Relaxed structures: Ni8In2Bi

One point defect at a time was put into Ni8In2Bi: Ni vacancy (site 3 of 3); In vacancy; Ni-on-In antisite. The perfect cell has 44 atoms. Its lattice was held, and the atoms relaxed.

Ni8In2Bi (P4/mmm), relaxed in r2SCAN+rVV10:
{"group": "P4/mmm", "cell": {"a": 3.671, "c": 11.08}, "sites": [["Bi", "1a", 0, 0, 0], ["In", "2h", 0.5, 0.5, 0.3338], ["Ni", "2e", 0, 0.5, 0.5], ["Ni", "2g", 0, 0, 0.3347], ["Ni", "4i", 0, 0.5, 0.1689]]}

A neutral Ni vacancy (site 3 of 3) in Ni8In2Bi (P4/mmm), 44-atom cell, relaxed in r2SCAN:
43
Lattice="7.3738 0 0 0 -7.3738 0 -3.6869 3.6869 -11.1205" pbc="T T T"
Bi 3.687 -3.676 -11.075
Bi 3.687 -0.011 -11.075
Ni -1.819 -3.769 -9.24
Ni 1.819 -3.769 -9.24
Ni 0 -1.843 -9.236
Ni -1.819 0.082 -9.24
Ni 1.819 0.082 -9.24
Ni 0 1.843 -9.242
Ni 3.687 1.843 -9.192
In -1.944 -1.843 -7.526
In 1.944 -1.843 -7.526
Ni 3.687 -3.744 -7.362
Ni 0 -3.64 -7.408
Ni 0 -0.047 -7.408
Ni 3.687 0.058 -7.362
In -1.809 1.843 -7.364
In 1.809 1.843 -7.364
Ni -1.832 -3.658 -5.574
Ni 1.832 -3.658 -5.574
Ni 0 -1.843 -5.615
Ni 3.687 -1.843 -5.587
Ni -1.832 -0.029 -5.574
Ni 1.832 -0.029 -5.574
Ni 0 -5.53 -5.543
Ni 3.687 -5.53 -5.53
In 1.836 -5.53 -3.71
In 5.538 -5.53 -3.71
Ni 0 -3.685 -3.723
Ni 3.687 -3.679 -3.727
In 1.834 -1.843 -3.715
In 5.54 -1.843 -3.715
Ni 0 -0.002 -3.723
Ni 3.687 -0.008 -3.727
Ni 3.687 -5.53 -1.896
Ni 1.827 -3.682 -1.871
Ni 5.547 -3.682 -1.871
Ni 0 -1.843 -1.855
Ni 3.687 -1.843 -1.884
Ni 1.827 -0.005 -1.871
Ni 5.547 -0.005 -1.871
Ni 0 -5.53 -1.84
Bi 3.687 -7.363 -0.013
Bi 3.687 -3.698 -0.013

A neutral Ni vacancy (site 3 of 3) in Ni8In2Bi (P4/mmm), 44-atom cell, relaxed in PBEsol:
43
Lattice="7.3304 0 0 0 -7.3304 0 -3.6652 3.6652 -11.1176" pbc="T T T"
Bi 3.665 -3.648 -11.068
Bi 3.665 -0.017 -11.068
Ni -1.808 -3.745 -9.238
Ni 1.808 -3.745 -9.238
Ni 0 -1.833 -9.235
Ni -1.808 0.08 -9.238
Ni 1.808 0.08 -9.238
Ni 0 1.833 -9.238
Ni 3.665 1.833 -9.193
In -1.935 -1.833 -7.524
In 1.935 -1.833 -7.524
Ni 3.665 -3.724 -7.365
Ni 0 -3.616 -7.408
Ni 0 -0.05 -7.408
Ni 3.665 0.059 -7.365
In -1.797 1.833 -7.364
In 1.797 1.833 -7.364
Ni -1.822 -3.636 -5.573
Ni 1.822 -3.636 -5.573
Ni 0 -1.833 -5.612
Ni 3.665 -1.833 -5.584
Ni -1.822 -0.029 -5.573
Ni 1.822 -0.029 -5.573
Ni 0 -5.498 -5.542
Ni 3.665 -5.498 -5.531
In 1.826 -5.498 -3.71
In 5.504 -5.498 -3.71
Ni 0 -3.664 -3.718
Ni 3.665 -3.657 -3.722
In 1.823 -1.833 -3.714
In 5.508 -1.833 -3.714
Ni 0 -0.001 -3.718
Ni 3.665 -0.008 -3.722
Ni 3.665 -5.498 -1.895
Ni 1.816 -3.661 -1.87
Ni 5.515 -3.661 -1.87
Ni 0 -1.833 -1.853
Ni 3.665 -1.833 -1.884
Ni 1.816 -0.004 -1.87
Ni 5.515 -0.004 -1.87
Ni 0 -5.498 -1.842
Bi 3.665 -7.321 -0.013
Bi 3.665 -3.674 -0.013

A neutral Ni vacancy (site 3 of 3) in Ni8In2Bi (P4/mmm), 44-atom cell, relaxed in r2SCAN+rVV10:
43
Lattice="7.3429 0 0 0 -7.3429 0 -3.6714 3.6714 -11.0798" pbc="T T T"
Bi 3.671 -3.652 -11.031
Bi 3.671 -0.019 -11.031
Ni -1.812 -3.75 -9.209
Ni 1.812 -3.75 -9.209
Ni 0 -1.836 -9.204
Ni -1.812 0.078 -9.209
Ni 1.812 0.078 -9.209
Ni 0 1.836 -9.21
Ni 3.671 1.836 -9.164
In -1.938 -1.836 -7.499
In 1.938 -1.836 -7.499
Ni 0 -3.624 -7.381
Ni 0 -0.047 -7.381
Ni 3.671 -3.729 -7.34
Ni 3.671 0.058 -7.34
In -1.801 1.836 -7.34
In 1.801 1.836 -7.34
Ni -1.825 -3.642 -5.554
Ni 1.825 -3.642 -5.554
Ni 0 -1.836 -5.595
Ni 3.671 -1.836 -5.564
Ni -1.825 -0.029 -5.554
Ni 1.825 -0.029 -5.554
Ni 0 -5.507 -5.524
Ni 3.671 -5.507 -5.511
In 1.829 -5.507 -3.697
In 5.514 -5.507 -3.697
Ni 0 -3.67 -3.709
Ni 3.671 -3.663 -3.711
In 1.825 -1.836 -3.7
In 5.518 -1.836 -3.7
Ni 0 -0.001 -3.709
Ni 3.671 -0.008 -3.711
Ni 3.671 -5.507 -1.887
Ni 1.819 -3.667 -1.862
Ni 5.524 -3.667 -1.862
Ni 3.671 -1.836 -1.875
Ni 1.819 -0.005 -1.862
Ni 5.524 -0.005 -1.862
Ni 0 -5.507 -1.834
Ni 0 -1.836 -1.843
Bi 3.671 -7.333 -0.013
Bi 3.671 -3.682 -0.013

A neutral In vacancy in Ni8In2Bi (P4/mmm), 44-atom cell, spin-polarized, relaxed in r2SCAN:
{"group": "I4mm", "cell": {"a": 7.374, "c": 22.241}, "sites": [["Bi", "8c", 0.2473, 0.2473, 0.2491], ["In", "2a", 0, 0, 0.4173], ["In", "2a", 0, 0, 0.5845], ["In", "2a", 0, 0, 0.9158], ["In", "4b", 0, 0.5, 0.0835], ["In", "4b", 0, 0.5, 0.4197], ["Ni", "8c", 0.2401, 0.2401, 0.0818], ["Ni", "8c", 0.2491, 0.2491, 0.9185], ["Ni", "8d", 0, 0.2311, 0.1586], ["Ni", "8d", 0, 0.238, 0.0039], ["Ni", "8d", 0, 0.2498, 0.5016], ["Ni", "8d", 0, 0.2525, 0.3353], ["Ni", "8d", 0, 0.2528, 0.6648], ["Ni", "8d", 0, 0.2534, 0.8346]]}

A neutral In vacancy in Ni8In2Bi (P4/mmm), 44-atom cell, spin-polarized, relaxed in PBEsol:
{"group": "I4mm", "cell": {"a": 7.33, "c": 22.235}, "sites": [["Bi", "8c", 0.247, 0.247, 0.2489], ["In", "2a", 0, 0, 0.4176], ["In", "2a", 0, 0, 0.5846], ["In", "2a", 0, 0, 0.9162], ["In", "4b", 0, 0.5, 0.0831], ["In", "4b", 0, 0.5, 0.4199], ["Ni", "8c", 0.2405, 0.2405, 0.082], ["Ni", "8c", 0.2492, 0.2492, 0.9183], ["Ni", "8d", 0, 0.2315, 0.159], ["Ni", "8d", 0, 0.2388, 0.0037], ["Ni", "8d", 0, 0.2495, 0.5016], ["Ni", "8d", 0, 0.252, 0.3353], ["Ni", "8d", 0, 0.253, 0.8345], ["Ni", "8d", 0, 0.2537, 0.665]]}

A neutral In vacancy in Ni8In2Bi (P4/mmm), 44-atom cell, spin-polarized, relaxed in r2SCAN+rVV10:
{"group": "I4mm", "cell": {"a": 7.343, "c": 22.16}, "sites": [["Bi", "8c", 0.2472, 0.2472, 0.249], ["In", "2a", 0, 0, 0.4173], ["In", "2a", 0, 0, 0.5846], ["In", "2a", 0, 0, 0.9157], ["In", "4b", 0, 0.5, 0.0834], ["In", "4b", 0, 0.5, 0.4197], ["Ni", "8c", 0.2401, 0.2401, 0.0818], ["Ni", "8c", 0.2491, 0.2491, 0.9185], ["Ni", "8d", 0, 0.2312, 0.1588], ["Ni", "8d", 0, 0.2379, 0.0039], ["Ni", "8d", 0, 0.2497, 0.5016], ["Ni", "8d", 0, 0.2524, 0.3352], ["Ni", "8d", 0, 0.2531, 0.665], ["Ni", "8d", 0, 0.2534, 0.8344]]}

A neutral Ni-on-In antisite in Ni8In2Bi (P4/mmm), 44-atom cell, spin-polarized, relaxed in r2SCAN:
{"group": "I4mm", "cell": {"a": 7.374, "c": 22.241}, "sites": [["Bi", "8c", 0.2481, 0.2481, 0.2494], ["In", "2a", 0, 0, 0.4175], ["In", "2a", 0, 0, 0.5843], ["In", "2a", 0, 0, 0.9157], ["In", "4b", 0, 0.5, 0.0837], ["In", "4b", 0, 0.5, 0.4185], ["Ni", "2a", 0, 0, 0.0804], ["Ni", "8c", 0.2405, 0.2405, 0.0818], ["Ni", "8c", 0.2495, 0.2495, 0.9186], ["Ni", "8d", 0, 0.2357, 0.1608], ["Ni", "8d", 0, 0.2418, 0.0026], ["Ni", "8d", 0, 0.2503, 0.5013], ["Ni", "8d", 0, 0.2506, 0.3352], ["Ni", "8d", 0, 0.2521, 0.6651], ["Ni", "8d", 0, 0.2524, 0.8346]]}

A neutral Ni-on-In antisite in Ni8In2Bi (P4/mmm), 44-atom cell, spin-polarized, relaxed in PBEsol:
{"group": "I4mm", "cell": {"a": 7.33, "c": 22.235}, "sites": [["Bi", "8c", 0.2479, 0.2479, 0.2492], ["In", "2a", 0, 0, 0.4178], ["In", "2a", 0, 0, 0.5842], ["In", "2a", 0, 0, 0.9161], ["In", "4b", 0, 0.5, 0.0834], ["In", "4b", 0, 0.5, 0.4187], ["Ni", "2a", 0, 0, 0.0805], ["Ni", "8c", 0.2409, 0.2409, 0.082], ["Ni", "8c", 0.2495, 0.2495, 0.9183], ["Ni", "8d", 0, 0.2357, 0.161], ["Ni", "8d", 0, 0.2415, 0.0026], ["Ni", "8d", 0, 0.2501, 0.3352], ["Ni", "8d", 0, 0.2503, 0.5013], ["Ni", "8d", 0, 0.252, 0.8345], ["Ni", "8d", 0, 0.2528, 0.6652]]}

A neutral Ni-on-In antisite in Ni8In2Bi (P4/mmm), 44-atom cell, spin-polarized, relaxed in r2SCAN+rVV10:
{"group": "I4mm", "cell": {"a": 7.343, "c": 22.16}, "sites": [["Bi", "8c", 0.2481, 0.2481, 0.2494], ["In", "2a", 0, 0, 0.4175], ["In", "2a", 0, 0, 0.5843], ["In", "2a", 0, 0, 0.9157], ["In", "4b", 0, 0.5, 0.0837], ["In", "4b", 0, 0.5, 0.4185], ["Ni", "2a", 0, 0, 0.0805], ["Ni", "8c", 0.2407, 0.2407, 0.0818], ["Ni", "8c", 0.2495, 0.2495, 0.9185], ["Ni", "8d", 0, 0.2359, 0.161], ["Ni", "8d", 0, 0.2418, 0.0026], ["Ni", "8d", 0, 0.2503, 0.5013], ["Ni", "8d", 0, 0.2505, 0.3351], ["Ni", "8d", 0, 0.2523, 0.6652], ["Ni", "8d", 0, 0.2524, 0.8345]]}
